Relaxed structures: C2/m MnPS3(001) on P63/m Si3N4(10-10)

3 cells of MnPS3(001) on 4 of Si3N4(10-10), with [1-10] along [0001]; the film is strained by −3.0% and −3.7% in the plane and +3.6% along its normal. The learned potential PET-MAD placed the film on the substrate, for up to three pairs of terminations. DFT then relaxed up to 6 Å on each side of the interface, with the rest of the substrate held and the rest of the film rigid, and the same atoms of each slab alone.

The strained slab of C2/m MnPS3(001) alone (18 Mn, 18 P and 54 S atoms), relaxed in r2SCAN+rVV10:
90
Lattice="-5.8054 0 0 -2.9027 -15.1942 0 0 0 30.24" pbc="T T F"
S -3.586 -13.694 6.74
S -6.486 -12.013 6.741
S -3.583 -10.309 6.74
S -6.489 -8.629 6.74
S -3.584 -6.948 6.742
S -6.486 -5.244 6.741
S -3.586 -3.564 6.741
S -0.681 -1.883 6.742
S -3.583 -0.18 6.74
P -5.522 -13.694 7.294
P -2.619 -8.629 7.295
P -5.521 -3.564 7.295
Mn -2.622 -12.005 8.399
Mn -5.52 -10.319 8.399
Mn -5.525 -6.941 8.399
Mn -2.617 -5.254 8.399
Mn -2.622 -1.876 8.399
Mn -5.519 -0.189 8.399
P -5.525 -13.692 9.511
P -2.621 -8.627 9.511
P -5.524 -3.562 9.512
S -7.461 -13.693 10.063
S -4.558 -12.011 10.062
S -7.461 -10.312 10.056
S -4.558 -8.629 10.063
S -1.655 -6.947 10.063
S -4.558 -5.247 10.056
S -1.655 -3.564 10.063
S -4.558 -1.882 10.063
S -1.655 -0.181 10.056
S -2.605 -11.945 13.444
S -5.581 -10.299 13.444
S -5.508 -6.88 13.444
S -2.678 -5.235 13.444
S -2.605 -1.816 13.444
S -5.581 -0.17 13.444
S -5.508 -13.718 13.452
S -2.606 -8.653 13.452
S -5.508 -3.589 13.452
P -7.466 -10.301 13.983
P -4.564 -5.237 13.983
P -1.661 -0.172 13.983
Mn -7.471 -13.678 15.12
Mn -4.561 -11.985 15.12
Mn -4.569 -8.613 15.12
Mn -1.659 -6.92 15.12
Mn -1.666 -3.548 15.12
Mn -4.561 -1.856 15.12
P -7.469 -10.297 16.257
P -4.566 -5.232 16.257
P -1.664 -0.167 16.257
S -3.622 -13.718 16.796
S -6.525 -11.945 16.788
S -3.549 -10.299 16.796
S -6.525 -8.653 16.796
S -3.622 -6.88 16.788
S -6.452 -5.234 16.796
S -3.622 -3.588 16.796
S -0.719 -1.815 16.788
S -3.549 -0.169 16.796
S -7.454 -13.615 20.178
S -4.624 -11.97 20.178
S -7.454 -10.323 20.186
S -4.551 -8.55 20.178
S -1.721 -6.905 20.178
S -4.551 -5.259 20.186
S -1.648 -3.486 20.178
S -4.624 -1.84 20.178
S -1.648 -0.194 20.186
P -6.509 -11.971 20.717
P -3.607 -6.907 20.717
P -0.704 -1.842 20.717
Mn -3.604 -13.655 21.854
Mn -3.612 -10.283 21.854
Mn -6.507 -8.591 21.854
Mn -6.514 -5.218 21.854
Mn -3.604 -3.526 21.854
Mn -3.612 -0.154 21.854
P -6.512 -11.967 22.991
P -3.609 -6.902 22.991
P -0.706 -1.837 22.991
S -5.567 -13.615 23.522
S -2.592 -11.969 23.53
S -5.568 -10.323 23.53
S -2.665 -8.55 23.522
S -5.495 -6.904 23.53
S -2.665 -5.258 23.53
S -5.567 -3.485 23.522
S -2.592 -1.839 23.53
S -5.568 -0.194 23.53
